Relaxed structures from a DFT study of gaseous IrCl2; name: iridium dichloride

They can include metastable forms and fragments. An ion may have rearranged or come apart. Learned potentials proposed many of the starting structures.

The cation of IrCl2 (2 Cl and 1 Ir atoms, charge +1, quintet), relaxed in ωB97X-D3(BJ):
3
pbc="F F F"
Ir 0.001 -0.002 0.002
Cl -1.806 0.459 1.088
Cl 1.805 -0.457 -1.091

The anion of IrCl2 (2 Cl and 1 Ir atoms, charge -1, triplet), relaxed in ωB97X-D3(BJ):
3
pbc="F F F"
Ir 0.001 0 0.001
Cl -1.894 0.479 1.155
Cl 1.893 -0.479 -1.156
